Relaxed surfaces of Sb2Te3 (Pnma)

Miller indices refer to the conventional cell with roughly a = 12.6 Å, b = 4.2 Å, c = 12.3 Å. A slab's termination, or an adsorbate's site, needn't be the most stable one. Unless it was free, the lattice is the bulk crystal's, which may come from another functional.

A (100) slab (8 Sb and 12 Te atoms), relaxed in r2SCAN+rVV10:
20
Lattice="4.2438 0 0 0 12.224 0 0 0 26.3123" pbc="T T F"
Te 3.183 8.431 7.073
Te 1.061 11.709 8.012
Sb 1.061 6.7 8.128
Te 3.183 4.319 9.229
Sb 3.183 10.368 9.415
Sb 1.061 2.107 10.305
Te 1.061 7.772 10.699
Te 3.183 0.49 11.56
Sb 3.183 5.571 11.739
Te 1.061 3.654 12.723
Te 3.183 9.766 13.589
Sb 1.061 11.683 14.573
Te 1.061 6.602 14.752
Te 3.183 1.66 15.614
Sb 3.183 8.219 16.007
Sb 1.061 4.256 16.897
Te 1.061 10.431 17.083
Sb 3.183 0.588 18.184
Te 3.183 5.597 18.3
Te 1.061 2.319 19.239

A (301) slab (24 Sb and 36 Te atoms), relaxed in r2SCAN+rVV10 with the first 32 atoms held:
60
Lattice="4.2438 0 0 0 38.9034 0 0 0 29.3323" pbc="T T F"
Sb 3.183 32.751 11.593
Te 1.061 30.14 11.839
Sb 3.183 27.706 12.134
Sb 1.061 13.054 12.285
Te 1.061 25.612 12.392
Sb 3.183 9.236 12.481
Sb 1.061 20.997 12.771
Te 3.183 4.621 12.859
Sb 3.183 17.179 12.967
Sb 1.061 2.527 13.118
Te 3.183 0.093 13.413
Sb 1.061 36.386 13.659
Te 1.061 10.701 14
Te 3.183 14.007 14.031
Te 3.183 34.547 14.417
Te 3.183 22.703 14.532
Te 1.061 19.053 14.801
Te 1.061 7.21 14.916
Te 1.061 27.749 15.301
Te 3.183 31.055 15.332
Sb 3.183 5.37 15.674
Te 1.061 2.76 15.919
Sb 3.183 0.326 16.214
Sb 1.061 24.577 16.365
Te 1.061 37.135 16.473
Sb 3.183 20.759 16.562
Te 3.183 16.144 16.94
Sb 1.061 32.52 16.851
Sb 3.183 28.702 17.047
Sb 1.061 14.05 17.199
Te 3.183 11.616 17.494
Sb 1.061 9.005 17.739
Te 3.183 7.462 7.389
Te 1.061 3.748 8.454
Sb 1.061 9.085 8.77
Te 3.183 32.013 8.783
Sb 1.061 29.929 9.064
Sb 3.183 5.399 9.426
Te 3.183 27.508 9.36
Sb 1.061 24.842 9.674
Te 3.183 22.94 10.041
Te 3.183 11.056 10.362
Te 1.061 34.627 10.862
Te 1.061 7.437 11.006
Te 1.061 16.203 11.215
Te 3.183 19.522 11.271
Te 1.061 22.235 18.061
Te 3.183 25.553 18.117
Te 3.183 34.319 18.327
Te 3.183 7.129 18.471
Te 1.061 30.7 18.97
Te 1.061 18.816 19.292
Sb 3.183 16.915 19.658
Sb 1.061 36.357 19.906
Te 1.061 14.248 19.973
Sb 3.183 11.827 20.268
Te 1.061 9.743 20.55
Sb 3.183 32.671 20.562
Te 3.183 38.008 20.878
Te 1.061 34.294 21.943
